Relaxed surfaces of In13P11S3 (P3)

Miller indices refer to the conventional cell with roughly a = 10.9 Å, c = 6.8 Å. A slab's termination, or an adsorbate's site, needn't be the most stable one. Unless it was free, the lattice is the bulk crystal's, which may come from another functional.

A (10-10) slab (26 In, 22 P and 6 S atoms), relaxed in r2SCAN+rVV10 with the first 27 atoms held:
54
Lattice="6.7541 0 0 0 10.9194 0 0 0 32.3854" pbc="T T F"
S 5.934 4.673 11.784
In 3.381 4.716 11.862
P 2.531 9.342 12.661
In 6.743 9.392 12.665
In 3.327 0.785 13.086
P 5.881 0.838 13.09
P 2.295 5.46 13.98
In 3.381 7.666 14.394
S 5.934 7.754 14.396
In 0 1.609 15.355
P 2.54 1.609 15.351
In 3.381 3.998 15.683
S 5.934 3.952 15.759
In 0 8.576 16.626
P 2.54 8.573 16.629
In 3.352 0 17.132
P 5.899 0 17.132
In 6.743 4.632 18.042
P 2.531 4.661 18.002
P 5.881 7 18.427
In 3.327 7.023 18.475
In 0 0.734 19.414
P 2.54 0.738 19.416
In 3.327 3.111 19.834
P 5.881 3.081 19.878
P 2.531 7.836 20.733
In 6.743 7.815 20.688
P 2.641 2.996 6.954
P 5.986 5.617 7.528
In 0.309 3.379 7.688
In 3.639 4.985 8.067
P 2.64 9.999 8.266
In 3.281 1.459 8.905
P 5.877 1.548 8.996
In 0.322 10.254 9.025
In 6.746 6.176 9.889
P 2.551 6.234 9.963
In 3.31 8.663 10.308
P 5.878 8.532 10.426
P 2.563 2.354 11.225
In 0.014 2.371 11.278
S 5.918 10.136 21.239
In 3.348 10.162 21.295
P 2.561 3.883 22.137
In 0 3.886 22.175
P 5.911 6.301 22.541
In 3.339 6.266 22.627
P 2.384 0 23.533
In 3.765 2.056 23.458
S 6.024 2.498 24.051
In 0.328 7.536 24.427
In 3.721 9.165 24.714
P 2.657 6.904 24.988
S 5.98 9.341 25.543

A (10-10) slab (26 In, 22 P and 6 S atoms), relaxed in r2SCAN+rVV10 with the first 27 atoms held:
54
Lattice="6.7541 0 0 0 10.9194 0 0 0 32.4541" pbc="T T F"
In 3.352 0 11.641
P 5.899 0 11.641
P 2.531 4.661 12.511
In 6.743 4.632 12.551
P 5.881 7 12.937
In 3.327 7.023 12.984
In 0 0.734 13.923
P 2.54 0.738 13.925
In 3.327 3.111 14.344
P 5.881 3.081 14.387
P 2.531 7.836 15.242
In 6.743 7.815 15.198
S 5.934 10.132 15.75
In 3.381 10.175 15.828
P 2.531 3.883 16.626
In 6.743 3.932 16.631
In 3.327 6.245 17.052
P 5.881 6.297 17.056
P 2.295 0 17.945
In 3.381 2.206 18.36
S 5.934 2.295 18.362
In 0 7.069 19.321
P 2.54 7.069 19.317
In 3.381 9.457 19.649
S 5.934 9.412 19.725
In 0 3.117 20.592
P 2.54 3.113 20.594
P 2.594 9.274 6.917
P 5.942 1.01 7.459
In 0.278 9.701 7.685
In 3.6 0.351 7.984
P 2.513 5.371 8.233
In 3.321 7.656 8.786
S 5.945 7.792 8.902
In 6.718 1.609 9.801
P 2.529 1.637 9.879
In 3.378 4.062 10.138
S 5.951 3.965 10.284
In 0.013 8.572 11.15
P 2.557 8.558 11.113
In 3.35 5.453 21.082
P 5.901 5.465 21.116
P 2.524 10.16 21.981
In 6.725 9.985 22.06
P 5.877 1.49 22.362
In 3.319 1.627 22.527
P 2.521 6.2 23.413
In 6.718 6.371 23.352
In 3.663 8.432 23.361
P 5.998 8.667 24.107
In 0.351 2.636 24.21
P 2.631 2.082 24.947
S 5.989 4.649 25.116
In 3.415 4.507 25.15

A (11-20) slab (26 In, 22 P and 6 S atoms), relaxed in r2SCAN+rVV10 with the first 20 atoms held:
54
Lattice="6.7541 0 0 0 18.9129 0 0 0 25.2947" pbc="T T F"
In 3.381 7.339 11.031
S 5.934 7.261 11.074
P 2.531 13.478 11.086
In 6.743 13.519 11.114
In 3.381 11.16 11.749
S 5.934 11.236 11.794
In 6.743 17.598 11.814
P 2.531 17.594 11.864
In 0 2.647 12.63
P 2.54 2.649 12.633
In 3.327 15.311 12.635
P 5.881 15.355 12.665
In 6.743 6.709 13.391
P 2.531 6.754 13.37
In 3.381 0.415 13.54
S 5.934 0.416 13.452
In 0 10.832 14.137
P 2.54 10.828 14.137
P 5.881 4.448 14.205
In 3.327 4.495 14.183
P 2.688 12.179 6.959
S 5.98 9.726 7.661
P 2.681 16.269 7.694
In 0.391 11.812 7.786
In 3.734 10.338 8.309
In 0.36 16.034 8.419
P 2.698 1.426 8.451
P 5.889 13.848 8.723
In 3.289 13.994 8.655
In 0.365 1.267 9.139
P 2.688 5.522 9.328
P 5.874 18.005 9.436
In 3.273 18.05 9.423
In 0.363 5.336 10.033
In 3.269 3.196 10.201
P 2.364 9.479 10.195
P 5.868 3.152 10.262
P 5.892 8.555 14.901
In 3.319 8.562 15.023
In 6.717 14.78 15.067
P 2.553 14.916 15.056
In 3.74 12.721 15.268
P 6.078 12.483 15.95
P 2.358 18.902 15.854
In 3.823 16.904 16.05
P 2.552 4.04 16.594
In 6.715 4.047 16.642
S 6.092 16.58 16.628
In 3.786 1.809 16.764
In 0.289 7.665 16.989
S 6.075 1.801 17.381
P 2.629 8.356 17.466
In 3.678 6.092 17.559
P 6.023 5.84 18.328

A (12-30) slab (39 In, 33 P and 9 S atoms), relaxed in r2SCAN+rVV10 with the first 27 atoms held:
81
Lattice="6.7541 0 0 0 28.89 0 0 0 22.871" pbc="T T F"
In 0 22.714 10.744
P 2.54 22.71 10.745
P 2.295 2.064 10.797
P 2.531 6.164 10.822
In 6.743 6.209 10.842
In 6.743 10.347 10.759
P 2.531 10.352 10.808
In 0 14.392 10.811
P 2.54 14.394 10.814
In 6.743 18.524 10.791
P 2.531 18.564 10.762
In 0 26.865 10.837
P 2.54 26.866 10.833
In 3.381 0.124 11.928
In 3.381 4.012 11.911
S 5.934 4.096 11.942
P 5.881 20.636 11.93
S 5.934 0.056 11.985
In 3.327 8.257 11.997
P 5.881 8.305 12.018
S 5.934 12.356 12.039
In 3.327 16.5 11.986
P 5.881 16.458 12.018
In 3.327 20.642 11.982
In 3.352 24.763 11.989
P 5.899 24.763 11.989
In 3.381 12.372 12.127
P 2.691 12.383 6.937
P 2.691 0.053 6.996
P 2.688 4.08 6.996
P 2.677 8.243 6.967
P 2.666 16.533 7.002
P 2.462 20.639 6.96
P 2.661 24.773 6.986
In 0.361 12.398 7.646
In 0.354 8.22 7.703
In 0.389 0.034 7.779
In 0.39 4.095 7.795
In 0.361 16.543 7.766
In 0.361 24.795 7.762
In 3.274 18.726 8.217
In 3.264 22.568 8.182
S 5.864 2.066 8.319
In 3.253 6.172 8.334
In 3.265 10.328 8.32
In 3.265 14.457 8.317
In 3.247 26.836 8.324
P 5.851 6.151 8.436
P 5.865 10.318 8.353
P 5.86 14.437 8.407
S 5.914 18.583 8.439
S 5.906 22.751 8.408
In 3.269 2.063 8.465
P 5.842 26.884 8.451
In 6.702 20.51 14.325
P 2.522 0.03 14.383
In 6.686 0.002 14.428
In 6.688 4.148 14.394
P 2.525 4.167 14.357
P 2.559 8.317 14.448
In 6.709 24.904 14.378
In 6.725 8.219 14.473
P 2.372 12.371 14.49
P 2.558 16.412 14.457
In 6.727 16.547 14.461
P 2.529 20.564 14.465
P 2.532 24.824 14.473
In 3.833 10.446 15.043
In 3.633 22.69 15.046
In 3.735 2.114 15.083
In 3.77 6.225 15.076
In 3.844 14.277 15.057
In 3.773 18.461 15.146
In 3.768 26.913 15.151
S 6.02 22.701 15.548
P 6.082 2.074 15.748
S 6.108 10.283 15.665
S 6.097 14.536 15.728
P 6.097 6.16 15.816
P 6.109 18.614 15.863
P 6.105 26.84 15.868

A (41-50) slab (65 In, 55 P and 15 S atoms), relaxed in r2SCAN+rVV10 with the first 27 atoms held:
135
Lattice="6.7541 0 0 0 50.0389 0 0 0 22.8335" pbc="T T F"
In 3.381 22.576 11.297
In 0 3.521 11.407
P 2.54 3.522 11.411
S 5.934 8.391 11.447
In 3.381 8.478 11.431
P 2.295 10.723 11.422
P 5.881 15.43 11.422
In 3.327 15.482 11.415
In 6.743 17.833 11.392
P 2.531 17.882 11.387
S 5.934 22.633 11.365
P 2.531 24.984 11.43
In 3.327 29.794 11.419
P 5.881 29.815 11.371
In 0 32.207 11.383
P 2.54 32.203 11.382
In 3.327 36.931 11.43
P 2.531 39.341 11.448
In 6.743 39.361 11.403
In 3.352 44.082 11.422
P 5.899 44.082 11.422
In 3.381 1.114 11.536
S 5.934 1.144 11.453
In 6.743 25.013 11.47
P 5.881 36.963 11.473
In 0 46.478 11.475
P 2.54 46.481 11.472
P 2.621 3.754 7.04
S 5.955 22.583 6.968
P 2.603 39.41 7.016
P 2.667 46.702 6.989
P 5.981 1.062 7.065
P 2.594 10.949 7.138
P 5.969 15.361 7.068
P 2.619 18.06 7.089
P 2.639 25.107 7.082
S 5.939 29.446 7.139
P 2.442 32.214 7.08
P 5.957 36.686 7.114
P 5.967 8.291 7.202
S 5.927 44.124 7.291
In 0.193 46.459 7.509
In 3.723 30.237 7.613
In 3.635 1.582 7.71
In 0.275 3.247 7.67
In 3.625 15.88 7.72
In 0.292 17.504 7.743
In 3.599 37.213 7.698
In 0.268 38.864 7.662
In 3.497 44.514 7.743
In 3.589 8.757 7.757
In 3.698 22.933 7.751
In 0.323 24.546 7.765
In 0.29 10.422 7.906
In 3.326 33.259 9.117
In 0.009 28.581 9.243
In 6.71 0.082 9.292
In 3.324 4.743 9.294
P 5.891 4.755 9.348
P 2.52 14.275 9.327
In 6.711 14.318 9.266
S 5.949 19.085 9.349
In 3.354 19.18 9.284
P 2.36 21.489 9.279
In 3.334 26.193 9.272
P 2.562 28.61 9.317
S 5.915 33.334 9.329
In 3.325 40.379 9.261
P 5.89 40.494 9.259
P 2.544 42.85 9.306
In 3.292 47.652 9.317
P 2.521 0.034 9.369
P 2.523 7.16 9.392
In 6.712 7.175 9.356
In 3.34 11.849 9.425
P 5.906 26.132 9.379
P 2.5 35.683 9.369
In 6.687 35.724 9.364
In 6.747 42.868 9.368
P 5.865 47.713 9.435
S 5.904 11.946 9.49
P 2.524 7.118 13.445
In 3.333 11.849 13.422
S 5.895 11.961 13.363
P 5.877 19.08 13.438
P 2.535 21.451 13.445
In 6.744 28.583 13.39
P 5.879 33.465 13.423
P 5.893 4.654 13.507
In 6.71 7.09 13.506
P 2.518 14.281 13.516
In 3.307 19.023 13.548
In 6.725 21.491 13.498
P 2.54 28.541 13.532
In 3.311 33.434 13.497
S 5.91 40.476 13.474
P 2.503 42.839 13.464
S 5.945 47.68 13.544
P 2.36 0.029 13.562
In 3.319 4.693 13.568
In 6.71 14.332 13.589
In 3.334 26.092 13.577
P 5.9 26.199 13.592
P 2.572 35.847 13.613
In 0.025 35.916 13.637
In 6.693 42.844 13.552
In 3.358 47.754 13.603
In 3.318 40.4 13.69
In 0.28 10.386 14.903
In 0.317 32.042 15.037
In 3.696 1.46 15.094
In 0.33 3.084 15.127
In 3.579 8.725 15.077
In 0.253 17.547 15.123
In 3.64 22.957 15.132
In 3.498 30.215 15.085
In 3.593 44.42 15.104
In 0.265 46.035 15.114
In 3.614 15.854 15.155
In 0.298 24.627 15.21
In 3.776 37.461 15.309
S 5.937 29.83 15.508
P 5.959 8.261 15.631
P 2.579 10.919 15.69
P 5.993 22.444 15.748
P 5.936 43.888 15.746
P 2.65 3.647 15.783
P 5.971 15.375 15.788
P 2.595 18.041 15.792
P 2.643 25.134 15.841
P 2.639 32.388 15.825
S 5.938 36.552 15.821
P 2.465 39.431 15.772
P 2.595 46.603 15.761
S 5.949 1.128 15.907

A (21-30) slab (39 In, 33 P and 9 S atoms), relaxed in r2SCAN+rVV10 with the first 30 atoms held:
81
Lattice="6.7541 0 0 0 28.89 0 0 0 24.9386" pbc="T T F"
In 3.327 5.305 10.583
P 5.881 5.343 10.62
P 2.295 18.572 10.744
S 5.934 16.268 11.102
In 3.381 16.352 11.075
In 0 0.623 11.211
P 2.54 0.619 11.21
P 5.881 27.143 11.541
In 3.327 27.129 11.592
In 0 11.442 11.758
P 2.54 11.444 11.762
S 5.934 9.097 12.144
In 3.381 9.078 12.23
P 2.531 22.371 12.289
In 6.743 22.405 12.324
In 3.381 19.968 12.502
S 5.934 20.034 12.561
In 0 4.443 12.838
P 2.54 4.446 12.834
In 3.352 2.064 13.127
P 5.899 2.064 13.127
P 2.531 15.335 13.261
In 6.743 15.287 13.273
P 5.881 12.913 13.646
In 3.327 12.964 13.632
P 2.531 26.265 13.831
In 6.743 26.278 13.783
In 3.327 23.877 14.157
P 5.881 23.915 14.194
P 2.295 8.254 14.318
P 2.389 0.062 7.056
S 5.935 26.254 7.436
P 2.652 11.097 7.454
P 5.993 8.416 7.84
In 3.727 27.103 7.819
P 2.595 21.824 7.977
In 0.319 10.643 8.131
S 5.896 19.316 8.31
In 3.657 9.041 8.421
P 2.66 4.001 8.503
In 0.276 21.386 8.739
In 3.265 1.529 8.821
S 5.91 1.516 9.03
P 2.685 14.935 9.04
In 3.618 19.77 8.992
In 0.346 3.665 9.184
P 5.876 12.4 9.53
In 3.279 12.512 9.51
In 0.009 25.606 9.615
In 0.363 14.582 9.708
P 2.562 25.652 9.691
In 3.311 23.238 9.969
P 5.885 23.211 10.091
In 6.736 7.716 10.161
P 2.542 7.705 10.255
S 5.96 5.948 14.707
In 3.366 6.02 14.707
P 2.541 19.176 14.802
In 6.732 19.218 14.841
P 5.886 16.819 15.118
In 3.313 16.781 15.243
In 6.701 1.242 15.391
P 2.528 1.236 15.464
In 3.53 27.843 15.465
In 3.707 9.799 15.647
S 5.995 27.703 15.775
P 2.517 12.04 15.902
In 6.68 12.021 15.956
In 0.288 22.601 16.032
In 3.637 20.961 16.201
S 5.995 9.683 16.283
In 0.325 4.607 16.491
P 2.635 23.225 16.542
In 3.676 3.073 16.793
P 5.985 20.526 16.901
In 0.268 15.515 16.986
P 2.637 5.295 17.078
In 3.65 13.854 17.253
P 6.013 2.559 17.455
P 2.609 16.097 17.591
P 5.998 13.468 17.951
